Relaxed point defects in Al3In2Cu5O10 (Cmcm)

Each is one defect in a periodic cell, named by the atoms that it adds and removes. Nearby atoms may have rearranged, and its site needn't be the most stable one. Unless it was free, the lattice is the bulk crystal's, which may come from another functional.

One interstitial Al atom (Al19Cu30In12O60, charge +3), loosely relaxed in r2SCAN:
121
Lattice="7.5473 7.9164 0 7.5473 -7.9164 0 0 0 -11.4021" pbc="T T T"
Al 7.532 -7.901 -11.397
In 9.107 -5.266 -11.368
Al 4.538 -2.65 -11.399
Al 10.564 -2.632 -11.38
Al 2.999 0.008 -11.369
In 5.977 -0.004 -11.374
Al 12.117 0.012 -11.397
Al 4.546 2.643 -11.373
Al 7.551 2.639 -11.372
In 5.978 5.272 -11.376
In 9.122 0.005 -11.339
In 9.112 5.292 -11.348
O 7.418 -6.231 -10.36
O 6.048 -3.52 -10.376
O 9.043 -3.356 -10.393
O 7.526 -1.086 -10.363
O 4.356 -1.016 -10.377
O 10.777 -0.946 -10.377
O 1.483 -0.67 -10.375
O 13.593 -0.683 -10.398
O 3.179 1.66 -10.377
O 12.032 1.751 -10.38
O 6.041 1.915 -10.377
O 9.109 1.933 -10.376
O 7.552 4.237 -10.363
O 4.342 4.305 -10.38
O 10.777 4.29 -10.396
Al 5.969 -5.262 -10.051
Cu 7.616 -6.406 -8.501
Cu 6.03 -3.266 -8.495
Cu 9.082 -3.339 -8.535
Cu 7.535 -1.057 -8.526
Cu 4.372 -0.982 -8.524
Cu 10.75 -0.977 -8.524
Cu 1.532 -0.705 -8.525
Cu 13.57 -0.73 -8.539
Cu 11.815 1.61 -8.497
Cu 3.189 1.661 -8.525
Cu 6.019 1.915 -8.521
Cu 9.085 1.937 -8.523
Cu 7.533 4.213 -8.528
Cu 4.366 4.294 -8.525
Cu 10.738 4.297 -8.54
O 7.544 -6.326 -6.681
O 6.04 -3.356 -6.658
O 9.059 -3.346 -6.686
O 4.353 -0.988 -6.673
O 7.541 -1.039 -6.693
O 10.75 -0.982 -6.676
O 1.515 -0.714 -6.679
O 13.593 -0.734 -6.691
O 3.212 1.644 -6.679
O 11.89 1.648 -6.66
O 6.04 1.914 -6.669
O 9.062 1.92 -6.673
O 7.548 4.225 -6.697
O 4.342 4.286 -6.674
O 10.752 4.291 -6.697
In 5.974 -5.28 -5.678
In 9.14 -5.283 -5.719
Al 4.539 -2.625 -5.688
Al 7.557 -2.626 -5.684
Al 10.554 -2.646 -5.684
Al 3.007 0.002 -5.672
In 5.977 0.005 -5.663
In 9.117 0.003 -5.684
Al 12.088 -0.02 -5.69
Al 4.551 2.632 -5.673
Al 7.539 2.634 -5.677
Al 10.536 2.636 -5.683
In 5.979 5.262 -5.692
In 9.12 5.27 -5.713
Al 7.56 7.898 -5.687
O 4.323 -4.279 -4.697
O 10.741 -4.297 -4.673
O 7.578 -4.235 -4.69
O 6.04 -1.928 -4.666
O 9.064 -1.913 -4.673
O 3.19 -1.658 -4.675
O 11.899 -1.665 -4.677
O 1.503 0.721 -4.674
O 13.587 0.683 -4.703
O 4.34 0.979 -4.664
O 7.557 1.041 -4.651
O 10.753 0.98 -4.662
O 6.038 3.352 -4.67
O 9.054 3.36 -4.676
O 7.557 6.304 -4.662
Cu 3.998 -4.064 -2.894
Cu 7.922 -4.059 -2.896
Cu 13.573 0.322 -2.896
Cu 10.714 -4.308 -2.827
Cu 6.013 -1.927 -2.818
Cu 9.119 -1.835 -2.828
Cu 11.897 -1.7 -2.833
Cu 3.143 -1.61 -2.828
Cu 1.521 0.746 -2.824
Cu 4.356 0.977 -2.816
Cu 7.564 1.046 -2.816
Cu 10.738 0.976 -2.814
Cu 6.029 3.35 -2.821
Cu 9.003 3.373 -2.829
Cu 7.614 6.258 -2.833
In 5.957 -5.289 -1.923
O 7.588 -4.228 -1.05
O 4.315 -4.263 -1.024
O 10.74 -4.29 -0.979
O 6.036 -1.977 -0.954
O 9.071 -1.899 -0.979
O 3.182 -1.644 -0.976
O 11.903 -1.647 -0.987
O 13.592 0.683 -1.026
O 1.467 0.754 -0.964
O 4.337 0.975 -0.965
O 7.567 1.033 -0.976
O 6.041 3.352 -0.973
O 9.059 3.371 -0.979
O 7.552 6.321 -1
O 10.796 1.014 -0.95
Al 7.563 -2.655 -0.003
Al 10.566 2.663 0

One interstitial Al atom (Al19Cu30In12O60, charge +1), loosely relaxed in r2SCAN:
121
Lattice="7.5473 7.9164 0 7.5473 -7.9164 0 0 0 -11.4021" pbc="T T T"
Al 7.517 -7.851 -11.364
Al 10.559 -2.634 -11.369
Al 3 0.006 -11.364
In 5.976 -0.015 -11.369
Al 12.121 0.061 -11.353
Al 4.547 2.636 -11.368
Al 7.565 2.638 -11.365
Al 10.611 2.642 -11.353
In 5.978 5.284 -11.379
In 9.09 -5.28 -11.298
Al 4.569 -2.687 -11.339
Al 7.522 -2.694 -11.344
In 9.12 -0.012 -11.332
In 9.107 5.306 -11.347
Al 5.982 -5.253 -11.18
O 7.374 -6.204 -10.364
O 6.033 -3.552 -10.361
O 9.067 -3.343 -10.374
O 7.524 -1.087 -10.351
O 4.352 -1.013 -10.37
O 10.775 -0.953 -10.37
O 1.484 -0.662 -10.372
O 13.591 -0.709 -10.394
O 3.202 1.656 -10.366
O 12.076 1.775 -10.385
O 6.049 1.912 -10.376
O 9.102 1.927 -10.371
O 7.549 4.238 -10.369
O 4.35 4.298 -10.382
O 10.738 4.307 -10.393
Cu 7.428 -6.297 -8.516
Cu 6.019 -3.445 -8.499
Cu 9.099 -3.317 -8.519
Cu 7.516 -1.086 -8.512
Cu 4.366 -0.993 -8.513
Cu 10.762 -0.973 -8.518
Cu 1.51 -0.676 -8.519
Cu 13.577 -0.739 -8.539
Cu 3.211 1.651 -8.515
Cu 11.999 1.717 -8.514
Cu 6.021 1.91 -8.517
Cu 9.103 1.939 -8.517
Cu 7.535 4.21 -8.53
Cu 4.369 4.293 -8.521
Cu 10.725 4.304 -8.539
O 7.524 -6.325 -6.68
O 9.078 -3.327 -6.673
O 4.347 -0.983 -6.659
O 7.542 -1.039 -6.676
O 10.76 -0.982 -6.668
O 13.593 -0.758 -6.694
O 1.508 -0.707 -6.669
O 3.21 1.649 -6.666
O 11.903 1.661 -6.658
O 6.038 1.908 -6.661
O 9.06 1.926 -6.666
O 7.539 4.22 -6.695
O 4.346 4.281 -6.667
O 10.738 4.302 -6.698
O 6.043 -3.364 -6.645
In 9.122 -5.276 -5.723
Al 4.536 -2.633 -5.674
Al 7.56 -2.628 -5.664
Al 10.557 -2.641 -5.671
Al 2.995 0.006 -5.664
In 5.975 -0.004 -5.651
In 9.126 0.011 -5.691
Al 12.098 -0.013 -5.687
Al 4.547 2.632 -5.666
Al 7.54 2.632 -5.673
Al 10.544 2.646 -5.674
In 5.98 5.263 -5.679
In 9.121 5.271 -5.715
Al 7.546 7.898 -5.678
In 5.978 -5.275 -5.64
O 10.746 -4.302 -4.666
O 4.268 -4.243 -4.678
O 7.64 -4.201 -4.657
O 6.036 -1.929 -4.651
O 9.077 -1.885 -4.663
O 11.894 -1.682 -4.668
O 3.177 -1.638 -4.667
O 13.583 0.616 -4.692
O 1.498 0.73 -4.669
O 4.343 0.982 -4.658
O 10.755 0.986 -4.662
O 6.036 3.35 -4.666
O 9.029 3.362 -4.67
O 7.57 6.284 -4.658
O 7.555 1.038 -4.646
Cu 10.712 -4.323 -2.816
Cu 3.844 -3.96 -2.779
Cu 8.14 -4.048 -2.765
Cu 6.015 -1.967 -2.799
Cu 9.118 -1.812 -2.816
Cu 11.877 -1.706 -2.821
Cu 3.131 -1.588 -2.818
Cu 13.533 0.175 -2.796
Cu 1.512 0.776 -2.813
Cu 4.357 0.981 -2.812
Cu 7.57 1.041 -2.81
Cu 10.748 0.977 -2.804
Cu 6.031 3.345 -2.818
Cu 8.987 3.367 -2.819
Cu 7.635 6.258 -2.825
In 5.962 -5.256 -2.649
O 10.724 -4.303 -0.964
O 9.044 -1.936 -0.968
O 3.199 -1.666 -0.969
O 11.899 -1.64 -0.976
O 1.491 0.756 -0.951
O 4.347 0.973 -0.962
O 7.567 1.033 -0.969
O 6.043 3.355 -0.969
O 9.089 3.372 -0.971
O 7.542 6.36 -0.994
O 4.504 -4.383 -0.883
O 7.432 -4.343 -0.884
O 6.037 -1.971 -0.935
O 13.579 0.864 -0.912
O 10.764 0.992 -0.933

One interstitial Al atom (Al19Cu30In12O60, charge +2, atomic moments summing to 0.9 μB), loosely relaxed in r2SCAN:
121
Lattice="7.5473 7.9164 0 7.5473 -7.9164 0 0 0 -11.4021" pbc="T T T"
Al 7.525 -7.855 -11.366
Al 10.555 -2.636 -11.367
Al 3.006 0.006 -11.361
In 5.977 -0.011 -11.362
Al 12.111 0.055 -11.355
Al 4.55 2.639 -11.366
Al 7.562 2.639 -11.362
Al 10.6 2.637 -11.351
In 5.976 5.287 -11.368
In 9.098 -5.282 -11.294
Al 4.569 -2.679 -11.338
Al 7.521 -2.69 -11.349
In 9.111 -0.013 -11.326
In 9.11 5.305 -11.339
Al 5.982 -5.259 -11.157
O 7.377 -6.205 -10.376
O 6.037 -3.558 -10.374
O 9.051 -3.353 -10.377
O 4.354 -1.016 -10.368
O 10.769 -0.955 -10.371
O 1.487 -0.661 -10.373
O 13.589 -0.689 -10.4
O 3.205 1.654 -10.366
O 12.073 1.773 -10.395
O 6.049 1.917 -10.374
O 9.101 1.927 -10.369
O 7.552 4.241 -10.366
O 4.344 4.301 -10.381
O 10.756 4.296 -10.396
O 7.519 -1.092 -10.349
Cu 7.448 -6.303 -8.53
Cu 6.027 -3.438 -8.509
Cu 9.079 -3.333 -8.516
Cu 7.516 -1.088 -8.509
Cu 4.368 -0.996 -8.511
Cu 10.753 -0.98 -8.516
Cu 1.518 -0.678 -8.517
Cu 13.572 -0.713 -8.534
Cu 3.215 1.651 -8.513
Cu 11.983 1.706 -8.523
Cu 6.023 1.915 -8.515
Cu 9.099 1.94 -8.514
Cu 7.539 4.211 -8.526
Cu 4.362 4.292 -8.519
Cu 10.75 4.286 -8.529
O 7.547 -6.332 -6.694
O 6.046 -3.354 -6.652
O 9.061 -3.341 -6.661
O 4.35 -0.988 -6.655
O 7.542 -1.043 -6.671
O 10.753 -0.986 -6.663
O 1.515 -0.71 -6.665
O 13.591 -0.736 -6.68
O 3.215 1.647 -6.663
O 11.887 1.648 -6.667
O 6.041 1.912 -6.659
O 9.06 1.926 -6.661
O 7.545 4.225 -6.69
O 4.341 4.283 -6.662
O 10.757 4.29 -6.675
In 5.977 -5.28 -5.745
In 9.131 -5.282 -5.718
Al 4.544 -2.629 -5.671
Al 7.556 -2.63 -5.658
Al 10.555 -2.643 -5.669
Al 3.004 0.004 -5.664
In 5.977 -0.002 -5.656
In 9.121 0.007 -5.689
Al 12.09 -0.015 -5.684
Al 4.55 2.632 -5.665
Al 7.541 2.633 -5.671
Al 10.541 2.635 -5.67
In 5.978 5.267 -5.686
In 9.122 5.272 -5.714
Al 7.556 7.9 -5.68
O 4.319 -4.277 -4.663
O 10.741 -4.3 -4.659
O 9.068 -1.901 -4.656
O 3.184 -1.651 -4.66
O 11.899 -1.671 -4.662
O 1.5 0.729 -4.664
O 13.585 0.671 -4.687
O 4.346 0.979 -4.655
O 10.754 0.982 -4.655
O 6.038 3.354 -4.664
O 9.044 3.365 -4.663
O 7.562 6.298 -4.654
O 7.591 -4.237 -4.646
O 6.039 -1.934 -4.645
O 7.556 1.038 -4.643
Cu 10.708 -4.325 -2.813
Cu 8.11 -4.073 -2.784
Cu 3.847 -3.974 -2.796
Cu 6.014 -1.959 -2.798
Cu 9.11 -1.827 -2.813
Cu 11.894 -1.691 -2.819
Cu 3.138 -1.595 -2.815
Cu 13.546 0.255 -2.816
Cu 1.519 0.777 -2.812
Cu 4.364 0.978 -2.811
Cu 7.565 1.042 -2.809
Cu 10.734 0.974 -2.801
Cu 6.031 3.351 -2.817
Cu 8.988 3.366 -2.816
Cu 7.613 6.272 -2.823
In 5.945 -5.218 -2.611
O 10.72 -4.301 -0.966
O 9.039 -1.942 -0.97
O 3.201 -1.673 -0.97
O 11.901 -1.632 -0.977
O 1.492 0.757 -0.954
O 4.349 0.972 -0.962
O 7.566 1.034 -0.97
O 6.043 3.36 -0.969
O 9.094 3.374 -0.971
O 7.538 6.364 -0.994
O 4.514 -4.393 -0.909
O 7.419 -4.355 -0.918
O 6.036 -1.973 -0.94
O 13.577 0.887 -0.94
O 10.76 0.991 -0.936

One interstitial In atom (Al18Cu30In13O60, charge +3), loosely relaxed in r2SCAN:
121
Lattice="7.5473 7.9164 0 7.5473 -7.9164 0 0 0 -11.4021" pbc="T T T"
In 9.117 -5.289 -11.398
Al 3.006 -0.009 -11.394
Al 12.099 -0.019 -11.396
Al 4.539 2.628 -11.398
Al 7.542 2.628 -11.4
Al 10.559 2.628 -11.398
In 5.974 5.256 -11.398
In 9.127 5.256 -11.395
Al 7.556 7.889 -11.393
O 7.583 -6.356 -10.354
O 9.032 -3.371 -10.407
O 6.049 -3.31 -10.383
O 4.352 -0.995 -10.392
O 7.553 -1.039 -10.382
O 10.748 -0.996 -10.399
O 1.518 -0.743 -10.392
O 13.59 -0.712 -10.402
O 3.187 1.643 -10.394
O 11.858 1.612 -10.379
O 6.035 1.913 -10.398
O 9.064 1.912 -10.398
O 7.554 4.224 -10.385
O 4.337 4.285 -10.402
O 10.786 4.265 -10.398
In 5.951 -5.258 -9.591
Cu 9.081 -3.36 -8.555
Cu 13.571 -0.763 -8.551
Cu 7.542 4.213 -8.551
Cu 4.359 4.283 -8.552
Cu 10.726 4.298 -8.552
Cu 7.855 -6.524 -8.496
Cu 6.023 -3.013 -8.495
Cu 4.352 -0.955 -8.544
Cu 7.592 -0.994 -8.55
Cu 10.714 -1.032 -8.55
Cu 1.57 -0.802 -8.544
Cu 11.594 1.446 -8.496
Cu 3.173 1.652 -8.547
Cu 6.024 1.911 -8.549
Cu 9.02 1.906 -8.548
O 7.561 -6.344 -6.693
O 9.053 -3.363 -6.706
O 6.036 -3.347 -6.676
O 4.348 -0.992 -6.698
O 7.548 -1.041 -6.72
O 10.744 -0.997 -6.702
O 1.516 -0.737 -6.699
O 13.59 -0.74 -6.707
O 3.199 1.636 -6.701
O 11.876 1.628 -6.679
O 6.036 1.908 -6.699
O 9.054 1.908 -6.7
O 7.55 4.218 -6.718
O 4.338 4.277 -6.703
O 10.75 4.282 -6.711
In 5.972 -5.291 -5.698
In 9.137 -5.291 -5.699
Al 10.552 -2.657 -5.706
Al 4.538 -2.632 -5.695
Al 7.557 -2.633 -5.702
Al 3.005 -0.009 -5.688
In 5.973 -0.002 -5.686
In 9.119 -0.006 -5.69
Al 12.085 -0.035 -5.7
Al 4.547 2.625 -5.698
Al 7.536 2.625 -5.698
Al 10.532 2.625 -5.698
In 5.972 5.253 -5.709
In 9.12 5.257 -5.707
Al 7.557 7.884 -5.694
O 4.329 -4.295 -4.717
O 10.745 -4.302 -4.694
O 7.562 -4.24 -4.704
O 6.043 -1.926 -4.689
O 9.061 -1.928 -4.696
O 3.197 -1.669 -4.693
O 11.895 -1.674 -4.698
O 1.506 0.697 -4.689
O 13.584 0.682 -4.72
O 4.338 0.974 -4.693
O 7.55 1.033 -4.679
O 10.749 0.968 -4.685
O 6.036 3.343 -4.698
O 9.054 3.344 -4.696
O 7.549 6.292 -4.678
Cu 4.043 -4.11 -2.9
Cu 7.859 -4.063 -2.901
Cu 9.116 -1.864 -2.851
Cu 11.898 -1.709 -2.851
Cu 13.572 0.352 -2.901
Cu 10.717 -4.318 -2.848
Cu 6.023 -1.903 -2.844
Cu 3.167 -1.631 -2.845
Cu 1.532 0.699 -2.839
Cu 4.359 0.97 -2.843
Cu 7.543 1.041 -2.846
Cu 10.727 0.956 -2.844
Cu 6.023 3.339 -2.848
Cu 9.02 3.345 -2.848
Cu 7.595 6.249 -2.848
In 5.95 -5.319 -1.805
O 4.31 -4.274 -1.016
O 10.734 -4.305 -1.001
O 7.583 -4.223 -1.042
O 6.042 -1.949 -0.994
O 9.065 -1.919 -1.003
O 3.201 -1.665 -0.995
O 11.898 -1.667 -1.004
O 13.596 0.648 -1.013
O 1.485 0.71 -0.986
O 4.337 0.97 -0.993
O 7.555 1.031 -1.013
O 10.787 0.991 -0.997
O 6.034 3.342 -0.998
O 9.064 3.343 -0.998
O 7.553 6.295 -1.015
Al 10.553 -2.653 -0.001
Al 4.552 -2.642 0.001
Al 7.555 -2.634 -0.003
In 5.974 -0.001 0
In 9.127 -0.002 -0.002

One interstitial In atom (Al18Cu30In13O60, charge +1), loosely relaxed in r2SCAN:
121
Lattice="7.5473 7.9164 0 7.5473 -7.9164 0 0 0 -11.4021" pbc="T T T"
O 6.023 -3.341 -10.459
O 11.855 1.63 -10.45
O 7.586 -6.34 -10.436
O 9.044 -3.378 -10.427
O 4.342 -0.983 -10.42
O 7.544 -1.042 -10.401
O 10.727 -1.002 -10.417
O 1.515 -0.758 -10.413
O 13.576 -0.72 -10.421
O 3.202 1.647 -10.418
O 6.03 1.916 -10.418
O 9.029 1.906 -10.416
O 7.543 4.232 -10.406
O 4.339 4.286 -10.417
O 10.736 4.285 -10.424
Cu 8.399 -6.553 -8.571
In 6.143 -5.558 -8.591
Cu 9.068 -3.402 -8.573
Cu 5.981 -3.009 -8.576
Cu 4.361 -0.965 -8.574
Cu 7.586 -1.013 -8.568
Cu 10.688 -1.047 -8.57
Cu 1.591 -0.922 -8.569
Cu 13.549 -0.732 -8.574
Cu 11.391 1.395 -8.573
Cu 3.271 1.684 -8.571
Cu 6.034 1.927 -8.57
Cu 8.959 1.91 -8.568
Cu 7.555 4.238 -8.57
Cu 4.366 4.294 -8.571
Cu 10.702 4.316 -8.574
O 7.601 -6.342 -6.707
O 9.052 -3.374 -6.719
O 6.03 -3.325 -6.691
O 4.35 -0.977 -6.727
O 7.557 -1.035 -6.736
O 10.735 -1 -6.723
O 1.524 -0.758 -6.725
O 13.583 -0.719 -6.725
O 11.854 1.63 -6.695
O 3.211 1.652 -6.724
O 6.039 1.92 -6.721
O 9.035 1.91 -6.721
O 7.551 4.235 -6.734
O 4.348 4.29 -6.724
O 10.743 4.289 -6.724
In 9.133 -5.284 -5.673
Al 4.544 -2.634 -5.714
Al 7.548 -2.634 -5.719
Al 10.546 -2.649 -5.723
Al 3.011 -0.011 -5.719
In 5.977 0.001 -5.712
In 9.115 -0.006 -5.694
Al 12.081 -0.016 -5.714
Al 4.552 2.639 -5.715
Al 7.539 2.637 -5.715
Al 10.537 2.631 -5.717
In 5.976 5.273 -5.721
In 9.122 5.259 -5.686
Al 7.558 7.893 -5.718
In 5.969 -5.282 -5.594
O 4.323 -4.289 -4.718
O 10.759 -4.295 -4.721
O 7.554 -4.224 -4.698
O 6.041 -1.906 -4.716
O 9.058 -1.931 -4.725
O 3.211 -1.661 -4.723
O 11.891 -1.665 -4.728
O 1.527 0.687 -4.725
O 13.584 0.696 -4.724
O 4.347 0.984 -4.726
O 7.54 1.043 -4.703
O 10.736 0.969 -4.711
O 9.051 3.339 -4.722
O 6.039 3.356 -4.725
O 7.544 6.307 -4.706
Cu 4.307 -4.281 -2.875
Cu 10.749 -4.294 -2.871
Cu 7.568 -4.179 -2.874
Cu 6.022 -1.89 -2.872
Cu 9.08 -1.924 -2.871
Cu 3.199 -1.655 -2.872
Cu 11.899 -1.669 -2.873
Cu 1.553 0.66 -2.874
Cu 13.555 0.657 -2.877
Cu 10.699 0.949 -2.87
Cu 4.36 0.975 -2.872
Cu 7.531 1.052 -2.868
Cu 9.061 3.325 -2.869
Cu 6.017 3.351 -2.871
Cu 7.535 6.323 -2.87
O 4.309 -4.291 -1.03
O 10.752 -4.3 -1.02
O 7.553 -4.224 -1.048
O 6.033 -1.909 -1.026
O 9.051 -1.933 -1.015
O 3.202 -1.663 -1.019
O 11.883 -1.668 -1.016
O 1.518 0.685 -1.02
O 13.576 0.685 -1.026
O 4.338 0.981 -1.016
O 7.533 1.038 -1.032
O 10.726 0.964 -1.028
O 9.042 3.335 -1.015
O 6.032 3.351 -1.015
O 7.536 6.305 -1.033
In 5.961 -5.289 -0.176
In 9.125 -5.289 -0.065
In 9.113 5.258 -0.052
Al 10.54 -2.652 -0.02
Al 4.535 -2.639 -0.028
Al 7.54 -2.636 -0.022
Al 3.002 -0.015 -0.023
In 5.97 -0.001 -0.026
In 9.105 -0.01 -0.038
Al 12.073 -0.02 -0.028
Al 4.545 2.635 -0.024
Al 7.531 2.632 -0.02
Al 10.528 2.626 -0.022
In 5.965 5.268 -0.016
Al 7.549 7.894 -0.024

One interstitial In atom (Al18Cu30In13O60, charge +2, atomic moments summing to 0.9 μB), relaxed in r2SCAN:
121
Lattice="7.5473 7.9164 0 7.5473 -7.9164 0 0 0 -11.4021" pbc="T T T"
In 9.1 -5.29 -11.399
Al 10.551 -2.653 -11.4
Al 3.004 -0.01 -11.396
Al 12.107 -0.01 -11.394
Al 4.534 2.627 -11.397
Al 7.543 2.626 -11.399
Al 10.575 2.627 -11.4
In 5.974 5.256 -11.399
In 9.133 5.252 -11.396
Al 7.551 7.891 -11.397
O 7.593 -6.372 -10.36
O 9.043 -3.364 -10.403
O 6.049 -3.291 -10.39
O 4.349 -0.99 -10.395
O 7.56 -1.031 -10.383
O 10.752 -1 -10.398
O 1.521 -0.752 -10.394
O 13.592 -0.729 -10.397
O 3.185 1.645 -10.396
O 11.85 1.605 -10.384
O 6.034 1.912 -10.398
O 9.059 1.914 -10.399
O 7.552 4.221 -10.384
O 4.34 4.281 -10.4
O 10.778 4.269 -10.395
In 5.957 -5.258 -9.558
Cu 9.091 -3.349 -8.553
Cu 7.6 -0.99 -8.551
Cu 13.574 -0.773 -8.55
Cu 7.541 4.214 -8.551
Cu 4.36 4.281 -8.551
Cu 10.713 4.307 -8.552
Cu 7.88 -6.533 -8.497
Cu 6.015 -2.988 -8.497
Cu 4.347 -0.953 -8.547
Cu 10.715 -1.035 -8.549
Cu 1.573 -0.813 -8.546
Cu 11.573 1.434 -8.498
Cu 3.167 1.653 -8.549
Cu 6.022 1.912 -8.549
Cu 9.017 1.907 -8.549
O 7.568 -6.349 -6.686
O 9.06 -3.358 -6.705
O 6.034 -3.336 -6.67
O 4.345 -0.988 -6.699
O 7.551 -1.037 -6.719
O 10.745 -0.999 -6.701
O 1.516 -0.741 -6.699
O 13.59 -0.749 -6.708
O 3.198 1.639 -6.701
O 11.869 1.625 -6.672
O 6.034 1.909 -6.698
O 9.048 1.909 -6.7
O 7.546 4.218 -6.716
O 4.339 4.276 -6.7
O 10.742 4.286 -6.713
In 5.973 -5.291 -5.698
In 9.132 -5.29 -5.698
Al 10.55 -2.655 -5.704
Al 4.539 -2.635 -5.696
Al 7.554 -2.634 -5.703
Al 3.003 -0.009 -5.69
In 5.971 -0.002 -5.689
In 9.121 -0.005 -5.691
Al 12.087 -0.03 -5.7
Al 4.544 2.626 -5.697
Al 7.536 2.626 -5.698
Al 10.536 2.626 -5.699
In 5.971 5.254 -5.706
In 9.121 5.256 -5.705
Al 7.554 7.886 -5.693
O 4.322 -4.29 -4.725
O 10.745 -4.303 -4.693
O 7.567 -4.232 -4.71
O 6.042 -1.916 -4.688
O 9.062 -1.923 -4.696
O 3.198 -1.666 -4.695
O 11.893 -1.677 -4.696
O 1.512 0.693 -4.69
O 13.582 0.672 -4.727
O 4.339 0.976 -4.694
O 7.546 1.034 -4.681
O 10.742 0.966 -4.684
O 6.034 3.342 -4.697
O 9.049 3.342 -4.696
O 7.551 6.289 -4.678
Cu 4.025 -4.098 -2.9
Cu 7.882 -4.048 -2.899
Cu 13.563 0.324 -2.9
Cu 10.714 -4.317 -2.845
Cu 6.026 -1.893 -2.846
Cu 9.121 -1.851 -2.849
Cu 11.894 -1.711 -2.848
Cu 3.167 -1.629 -2.845
Cu 1.543 0.685 -2.841
Cu 10.714 0.948 -2.844
Cu 4.36 0.972 -2.843
Cu 7.542 1.04 -2.847
Cu 6.021 3.338 -2.846
Cu 9.018 3.344 -2.846
Cu 7.602 6.245 -2.846
In 5.957 -5.32 -1.84
O 4.303 -4.268 -1.013
O 10.733 -4.308 -0.998
O 7.594 -4.208 -1.035
O 6.045 -1.935 -1
O 9.069 -1.911 -1.001
O 3.204 -1.663 -0.997
O 11.896 -1.674 -1.001
O 13.596 0.628 -1.007
O 1.495 0.701 -0.991
O 4.339 0.972 -0.993
O 7.553 1.031 -1.013
O 10.779 0.984 -1.002
O 6.032 3.34 -0.997
O 9.06 3.339 -0.997
O 7.56 6.286 -1.014
Al 4.559 -2.653 -0.002
Al 7.552 -2.637 0.001
In 5.974 -0.003 0.001
In 9.134 0.002 0

O in place of one Cu atom (Al18Cu29In12O61, charge -1), loosely relaxed in r2SCAN:
120
Lattice="7.5473 7.9164 0 7.5473 -7.9164 0 0 0 -11.4021" pbc="T T T"
In 9.14 -5.279 -11.39
Al 7.554 -2.631 -11.401
In 5.992 5.274 -11.38
In 5.983 0.033 -11.344
In 9.106 5.264 -11.347
O 6.043 1.934 -10.537
O 7.551 -6.316 -10.398
O 6.046 -3.356 -10.407
O 9.065 -3.355 -10.408
O 4.338 -0.997 -10.404
O 7.567 -1.049 -10.382
O 10.758 -0.98 -10.416
O 1.512 -0.704 -10.413
O 13.59 -0.705 -10.414
O 3.211 1.647 -10.411
O 11.905 1.655 -10.416
O 9.076 1.916 -10.419
O 7.543 4.223 -10.384
O 4.343 4.301 -10.413
O 10.767 4.285 -10.404
Cu 7.55 -6.333 -8.561
Cu 6.025 -3.338 -8.552
Cu 9.099 -3.345 -8.555
Cu 4.341 -1.005 -8.552
Cu 10.741 -0.986 -8.562
Cu 13.55 -0.677 -8.564
Cu 1.565 -0.638 -8.565
Cu 3.229 1.665 -8.555
Cu 11.903 1.657 -8.561
Cu 9.105 1.924 -8.563
Cu 7.027 3.596 -8.632
Cu 4.372 4.276 -8.555
Cu 10.797 4.274 -8.557
Cu 7.573 -1.08 -8.546
O 5.995 2.036 -8.132
O 7.543 -6.314 -6.721
O 6.044 -3.349 -6.694
O 9.057 -3.345 -6.698
O 4.351 -0.98 -6.695
O 7.543 -1.038 -6.707
O 10.754 -0.979 -6.705
O 1.515 -0.694 -6.712
O 13.587 -0.703 -6.71
O 3.209 1.666 -6.693
O 11.903 1.659 -6.703
O 9.073 1.931 -6.7
O 7.541 4.214 -6.723
O 4.328 4.294 -6.69
O 10.769 4.291 -6.706
O 6.027 1.94 -6.604
In 5.99 5.272 -5.756
In 9.106 5.277 -5.781
In 5.979 -5.271 -5.705
In 9.116 -5.272 -5.726
Al 4.54 -2.637 -5.697
Al 7.552 -2.635 -5.698
Al 10.556 -2.629 -5.701
Al 0.002 0.004 -5.704
Al 3 0.004 -5.705
In 5.975 -0.014 -5.683
In 9.124 0.011 -5.724
Al 12.099 0 -5.705
Al 10.561 2.641 -5.705
Al 4.509 2.663 -5.669
Al 7.585 2.674 -5.679
O 4.355 -4.294 -4.703
O 10.726 -4.287 -4.692
O 7.553 -4.23 -4.688
O 6.036 -1.925 -4.689
O 9.062 -1.906 -4.706
O 3.18 -1.665 -4.715
O 11.913 -1.658 -4.714
O 1.507 0.729 -4.712
O 13.591 0.724 -4.71
O 4.342 0.981 -4.699
O 10.755 0.981 -4.709
O 7.554 1.056 -4.703
O 6.025 3.363 -4.704
O 9.083 3.371 -4.702
O 7.554 6.323 -4.705
Cu 4.367 -4.294 -2.853
Cu 9.088 -1.917 -2.853
Cu 3.152 -1.682 -2.857
Cu 11.934 -1.667 -2.86
Cu 1.523 0.723 -2.859
Cu 13.576 0.715 -2.859
Cu 4.344 0.954 -2.854
Cu 10.742 0.976 -2.859
Cu 7.578 1.057 -2.87
Cu 6.011 3.411 -2.873
Cu 7.562 6.332 -2.861
Cu 10.719 -4.297 -2.843
Cu 7.559 -4.212 -2.849
Cu 6.017 -1.914 -2.833
Cu 9.101 3.377 -2.848
O 6.036 3.415 -1.053
O 4.359 -4.291 -1.005
O 10.753 -4.3 -1
O 7.558 -4.23 -1.012
O 6.041 -1.899 -0.983
O 9.069 -1.923 -1.001
O 3.181 -1.676 -1
O 11.91 -1.654 -1.007
O 1.505 0.725 -1.008
O 13.594 0.724 -1.009
O 4.323 0.954 -1.022
O 7.583 1.027 -1.049
O 10.764 0.983 -1.011
O 9.07 3.361 -1
O 7.559 6.324 -1.018
In 5.982 -5.272 -0.004
Al 4.546 -2.631 -0.004
Al 10.566 -2.642 -0.005
Al 0.007 0.002 -0.015
Al 3.007 -0.004 -0.013
In 9.125 0.004 -0.004
Al 12.1 0 -0.014
Al 4.578 2.625 -0.005
Al 7.524 2.635 -0.016
Al 10.551 2.638 -0.007
